Relaxed crystal structures

La2MgSn2 (P4/mbm), relaxed in r2SCAN:
{"group": "P4/mbm", "cell": {"a": 7.983, "c": 4.765}, "sites": [["La", "4h", 0.1758, 0.6758, 0.5], ["Mg", "2a", 0, 0, 0], ["Sn", "4g", 0.6275, 0.1275, 0]]}

Li2NiSn2 (I4/mmm), relaxed in r2SCAN:
{"group": "I4/mmm", "cell": {"a": 3.314, "c": 15.319}, "sites": [["Ni", "2a", 0, 0, 0], ["Sn", "4e", 0, 0, 0.402], ["Li", "4e", 0, 0, 0.1981]]}

NaLi2Sn2 (I4/mmm), relaxed in r2SCAN:
{"group": "I4/mmm", "cell": {"a": 3.335, "c": 19.283}, "sites": [["Na", "2a", 0, 0, 0], ["Sn", "4e", 0, 0, 0.3745], ["Li", "4e", 0, 0, 0.2114]]}

Li2MgSn2 (I4/mmm), relaxed in r2SCAN:
{"group": "I4/mmm", "cell": {"a": 3.434, "c": 17.367}, "sites": [["Mg", "2a", 0, 0, 0], ["Sn", "4e", 0, 0, 0.3842], ["Li", "4e", 0, 0, 0.207]]}

NaLi2Sn2 (P4/mbm), relaxed in r2SCAN:
{"group": "P4/mbm", "cell": {"a": 8.315, "c": 3.332}, "sites": [["Li", "4h", 0.175, 0.675, 0.5], ["Na", "2a", 0, 0, 0], ["Sn", "4g", 0.6221, 0.1221, 0]]}
